Relaxed structures: I4/mcm Ir3Si(001) on Cmce Bi2TeO6(010)

1 cell of Ir3Si(001) on 1 of Bi2TeO6(010), with [010] along [100]; the film is strained by +2.8% and +2.6% in the plane and −2.3% along its normal. The learned potential PET-MAD placed the film on the substrate, for up to three pairs of terminations. DFT then relaxed up to 6 Å on each side of the interface, with the rest of the substrate held and the rest of the film rigid, and the same atoms of each slab alone.

The interface (12 Bi, 18 Ir, 36 O, 6 Si and 6 Te atoms), relaxed in r2SCAN+rVV10:
78
Lattice="5.362 0 0 0 5.3732 0 0 0 50.4" pbc="T T F"
O 1.271 0.973 7.357
O 3.954 1.718 7.355
Bi 2.907 0.309 8.405
Bi 0.225 2.377 8.414
O 5.21 0.562 9.679
O 2.529 2.119 9.682
O 4.227 3.772 10.998
O 1.545 4.286 10.996
Te 5.325 0.004 11.488
Te 2.643 2.679 11.489
O 3.744 1.099 11.955
O 1.063 1.587 11.952
O 2.681 3.08 13.325
O 0 4.98 13.325
Bi 0 2.739 14.339
Bi 2.681 5.321 14.339
O 1.341 1.343 15.645
O 4.021 1.343 15.645
O 1.341 4.03 15.607
O 4.021 4.03 15.607
Bi 0 0.052 16.913
Bi 2.681 2.635 16.913
O 2.681 0.393 17.927
O 0 2.293 17.927
O 1.341 4.03 19.307
O 4.021 4.03 19.307
Te 2.681 0 19.749
Te 0 2.687 19.749
O 1.341 1.343 20.191
O 4.021 1.343 20.191
O 0 3.08 21.571
O 2.681 4.98 21.571
Bi 2.681 2.739 22.585
Bi 0 5.321 22.585
O 1.341 1.343 23.891
O 4.021 1.343 23.891
O 1.341 4.03 23.853
O 4.021 4.03 23.853
Bi 2.681 0.052 25.159
Bi 0 2.635 25.159
O 0 0.393 26.173
O 2.681 2.293 26.173
O 4.323 3.772 27.67
O 1.644 4.288 27.67
Te 2.716 2.688 28.017
Te 0.035 5.371 28.017
O 3.855 1.12 28.496
O 1.174 1.565 28.496
O 2.823 3.149 29.916
O 0.142 4.912 29.916
Bi 4.889 2.705 30.835
Bi 2.208 5.356 30.836
O 1.228 3.698 32.175
O 3.909 4.363 32.175
Si 4.302 0.08 33.403
Ir 1.287 0.278 33.399
Ir 3.967 2.409 33.398
Si 1.62 2.607 33.404
Ir 2.381 3.705 35.331
Ir 5.061 4.355 35.331
Ir 3.103 0.937 35.465
Ir 0.422 1.751 35.465
Ir 4.071 2.713 37.328
Si 1.477 2.764 37.338
Ir 1.39 5.348 37.325
Si 4.159 5.297 37.337
Ir 5.069 1.01 39.262
Ir 2.384 1.675 39.261
Ir 0.375 3.695 39.27
Ir 3.053 4.37 39.269
Ir 1.376 0.002 41.185
Si 4.075 0.003 41.17
Si 1.388 2.679 41.167
Ir 4.055 2.682 41.182
Ir 3.08 0.972 43.045
Ir 0.399 1.71 43.043
Ir 2.353 3.662 43.043
Ir 5.031 4.39 43.05

The strained slab of I4/mcm Ir3Si(001) alone (18 Ir and 6 Si atoms), relaxed in r2SCAN+rVV10:
24
Lattice="5.362 0 0 0 5.3732 0 0 0 23.04" pbc="T T F"
Ir 1.118 0.106 6.742
Si 1.332 2.514 6.737
Ir 4.26 2.788 6.742
Si 4.045 5.2 6.736
Ir 3.03 1.042 8.531
Ir 2.35 3.728 8.528
Ir 0.351 1.74 8.805
Ir 5.028 4.427 8.803
Ir 1.401 0.009 10.594
Si 3.907 0.151 10.605
Ir 3.979 2.7 10.597
Si 1.471 2.843 10.606
Ir 5.038 1.011 12.534
Ir 2.354 1.676 12.533
Ir 0.344 3.696 12.542
Ir 3.023 4.371 12.542
Si 4.045 0.004 14.442
Si 1.358 2.68 14.439
Ir 1.346 0.003 14.457
Ir 4.025 2.683 14.454
Ir 3.05 0.973 16.317
Ir 0.369 1.711 16.316
Ir 2.323 3.663 16.316
Ir 5.001 4.391 16.323

The interface (12 Bi, 18 Ir, 36 O, 6 Si and 6 Te atoms), relaxed in r2SCAN+rVV10:
78
Lattice="5.362 0 0 0 5.3732 0 0 0 50.4" pbc="T T F"
O 1.271 0.973 7.111
O 3.954 1.718 7.109
Bi 2.907 0.309 8.16
Bi 0.225 2.377 8.168
O 5.21 0.562 9.433
O 2.529 2.119 9.436
O 4.227 3.772 10.752
O 1.545 4.286 10.751
Te 5.325 0.004 11.242
Te 2.643 2.679 11.243
O 3.744 1.099 11.709
O 1.063 1.587 11.706
O 2.681 3.08 13.08
O 0 4.98 13.08
Bi 0 2.739 14.094
Bi 2.681 5.321 14.094
O 1.341 1.343 15.4
O 4.021 1.343 15.4
O 1.341 4.03 15.361
O 4.021 4.03 15.361
Bi 0 0.052 16.667
Bi 2.681 2.635 16.667
O 2.681 0.393 17.682
O 0 2.293 17.682
O 1.341 4.03 19.062
O 4.021 4.03 19.062
Te 2.681 0 19.503
Te 0 2.687 19.503
O 1.341 1.343 19.945
O 4.021 1.343 19.945
O 0 3.08 21.325
O 2.681 4.98 21.325
Bi 2.681 2.739 22.339
Bi 0 5.321 22.339
O 1.341 1.343 23.645
O 4.021 1.343 23.645
O 1.341 4.03 23.607
O 4.021 4.03 23.607
Bi 2.681 0.052 24.913
Bi 0 2.635 24.913
O 0 0.393 25.927
O 2.681 2.293 25.927
O 4.289 3.796 27.304
O 1.609 4.265 27.305
Te 2.712 2.696 27.754
Te 0.031 5.364 27.755
O 3.826 1.097 28.232
O 1.146 1.589 28.232
O 2.829 3.212 29.554
O 0.149 4.849 29.554
Bi 4.858 2.711 30.784
Bi 2.178 5.327 30.77
O 1.287 3.596 31.642
O 3.969 4.449 31.642
Ir 1.963 0.991 33.505
Ir 4.644 1.685 33.504
Ir 1.238 3.659 33.634
Ir 3.919 4.391 33.633
Si 2.817 0.071 35.468
Si 0.132 2.611 35.469
Ir 2.943 2.734 35.493
Ir 0.262 5.319 35.491
Ir 3.922 0.983 37.39
Ir 1.239 1.696 37.388
Ir 4.633 3.682 37.432
Ir 1.951 4.374 37.43
Si 2.921 0.005 39.346
Si 0.248 2.682 39.345
Ir 2.925 2.681 39.346
Ir 0.248 0 39.358
Ir 1.911 1.014 41.281
Ir 4.594 1.673 41.279
Ir 1.262 3.701 41.271
Ir 3.936 4.356 41.271
Si 0.253 2.692 43.23
Ir 2.925 2.69 43.195
Ir 0.243 5.362 43.192
Si 2.924 5.366 43.231

The strained slab of I4/mcm Ir3Si(001) alone (18 Ir and 6 Si atoms), relaxed in r2SCAN+rVV10:
24
Lattice="5.362 0 0 0 5.3732 0 0 0 23.04" pbc="T T F"
Ir 1.999 0.926 6.722
Ir 4.679 1.705 6.702
Ir 1.217 3.611 6.73
Ir 3.899 4.394 6.709
Si 0.23 2.661 8.603
Ir 2.962 2.683 8.586
Ir 0.267 5.371 8.585
Si 2.972 5.359 8.603
Ir 3.946 0.995 10.518
Ir 1.264 1.695 10.509
Ir 4.644 3.685 10.522
Ir 1.961 4.381 10.512
Si 0.274 2.686 12.45
Ir 0.274 0.004 12.462
Si 2.947 0.009 12.45
Ir 2.951 2.685 12.45
Ir 1.937 1.018 14.386
Ir 4.62 1.677 14.383
Ir 1.288 3.705 14.376
Ir 3.961 4.359 14.375
Si 0.278 2.695 16.335
Ir 2.951 2.693 16.3
Ir 0.269 5.365 16.297
Si 2.95 5.369 16.336
